Relaxed surfaces of YHf2N3 (P-3m1)

Miller indices refer to the conventional cell with roughly a = 3.3 Å, c = 8.1 Å. A slab's termination, or an adsorbate's site, needn't be the most stable one. Unless it was free, the lattice is the bulk crystal's, which may come from another functional.

A (01-12) slab (10 Hf, 15 N and 5 Y atoms), relaxed in r2SCAN:
30
Lattice="3.2636 0 0 0 9.8627 0 0 0 24.7596" pbc="T T F"
N 1.632 1.819 7.668
Y 0 9.829 7.701
N 1.632 4.931 7.766
N 1.632 8.047 7.775
Hf 0 3.331 7.859
Hf 0 6.529 7.947
N 0 3.377 9.956
Y 1.632 1.58 10.077
Hf 1.632 4.958 10.092
N 0 6.552 10.082
Hf 1.632 8.166 10.082
N 0 9.699 10.096
N 1.632 5.023 12.32
Hf 0 6.564 12.341
N 1.632 1.456 12.44
Y 0 3.24 12.38
N 1.632 8.171 12.38
Hf 0 9.778 12.418
Hf 1.632 1.522 14.667
Y 1.632 4.9 14.683
N 0 6.643 14.664
Hf 1.632 8.176 14.677
N 0 9.79 14.677
N 0 3.102 14.804
Hf 0 9.813 16.813
Hf 0 3.148 16.9
N 1.632 1.549 16.994
N 1.632 8.295 16.985
N 1.632 4.661 17.091
Y 0 6.514 17.058

A (01-12) slab with Hf2NY beyond the crystal's formula (20 Hf, 28 N and 10 Y atoms), relaxed in r2SCAN:
58
Lattice="3.2636 0 0 0 19.7254 0 0 0 24.7596" pbc="T T F"
Y 0 9.643 7.631
N 1.632 1.811 7.7
N 1.632 14.845 7.724
Y 0 19.711 7.713
N 1.632 4.882 7.819
N 1.632 7.963 7.775
Hf 0 13.391 7.81
N 1.632 17.978 7.796
Hf 0 3.323 7.904
Hf 0 16.439 7.949
Hf 0 6.466 7.985
N 0 13.286 9.938
N 0 3.372 10.014
Y 1.632 11.444 9.965
Y 1.632 1.593 10.112
Hf 1.632 4.927 10.146
N 0 6.525 10.131
Hf 1.632 8.165 10.065
N 0 9.663 10.092
Hf 1.632 14.822 10.05
N 0 16.451 10.085
Hf 1.632 18.057 10.096
N 0 19.574 10.115
Y 0 13.105 12.314
N 1.632 14.893 12.284
Hf 0 16.429 12.326
Y 0 3.237 12.446
N 1.632 5.026 12.392
Hf 0 6.557 12.409
N 1.632 8.171 12.38
Hf 0 9.785 12.351
N 1.632 11.316 12.368
N 1.632 18.034 12.38
Hf 0 19.639 12.434
N 1.632 1.449 12.475
N 0 9.817 14.629
Hf 1.632 11.415 14.614
Y 1.632 14.75 14.648
N 0 16.494 14.645
Hf 1.632 1.521 14.709
N 0 6.679 14.668
Hf 1.632 8.178 14.695
N 0 12.971 14.745
Hf 1.632 18.011 14.664
N 0 19.616 14.675
N 0 3.056 14.822
Y 1.632 4.898 14.795
Hf 0 9.877 16.775
Hf 0 19.629 16.811
N 1.632 11.46 16.941
Hf 0 13.019 16.855
N 1.632 1.498 17.036
Hf 0 2.951 16.95
N 1.632 8.38 16.984
Y 0 16.357 17.046
N 1.632 18.09 16.964
Y 0 6.699 17.128
N 1.632 14.532 17.059

A (01-12) slab with Y2 beyond the crystal's formula (20 Hf, 30 N and 12 Y atoms), relaxed in r2SCAN:
62
Lattice="3.2636 0 0 0 19.7254 0 0 0 27.0757" pbc="T T F"
Y 0 0.083 7.636
Y 0 9.559 7.627
N 1.632 1.805 7.704
N 1.632 4.879 7.813
N 1.632 7.926 7.824
Hf 0 3.329 7.917
Hf 0 6.421 8.012
Y 1.632 11.577 9.898
N 0 3.35 10.01
N 0 13.368 9.996
Y 1.632 1.529 10.093
N 0 6.526 10.122
Hf 1.632 8.192 10.096
N 0 9.71 10.058
N 0 16.421 10.1
Hf 1.632 17.983 10.075
N 0 19.541 10.109
Hf 1.632 4.909 10.153
Hf 1.632 14.844 10.161
Hf 0 9.785 12.316
N 1.632 14.881 12.266
N 1.632 18.035 12.345
Y 0 3.225 12.403
N 1.632 5.019 12.366
Hf 0 6.572 12.362
N 1.632 8.182 12.422
N 1.632 11.305 12.402
Y 0 13.065 12.363
Hf 0 16.467 12.385
Hf 0 19.617 12.375
N 1.632 1.443 12.478
N 0 16.52 14.598
Hf 1.632 1.495 14.691
Y 1.632 4.897 14.712
N 0 6.657 14.674
N 0 9.78 14.653
Hf 1.632 11.391 14.714
N 0 12.943 14.71
Y 1.632 14.738 14.673
Hf 1.632 18.071 14.7
N 0 19.653 14.731
N 0 3.081 14.81
Hf 1.632 8.178 14.759
Hf 0 3.119 16.915
Hf 0 13.053 16.922
N 1.632 1.542 16.975
N 1.632 8.253 17.018
Hf 0 9.771 16.98
N 1.632 11.437 16.953
Y 0 16.433 16.983
N 1.632 18.146 16.967
Hf 0 19.705 17
N 1.632 4.594 17.08
N 1.632 14.612 17.065
Y 0 6.385 17.177
Hf 1.632 11.541 19.064
Hf 1.632 14.634 19.158
N 0 10.036 19.252
N 0 13.084 19.263
Y 1.632 8.404 19.448
N 0 16.157 19.372
Y 1.632 17.879 19.44
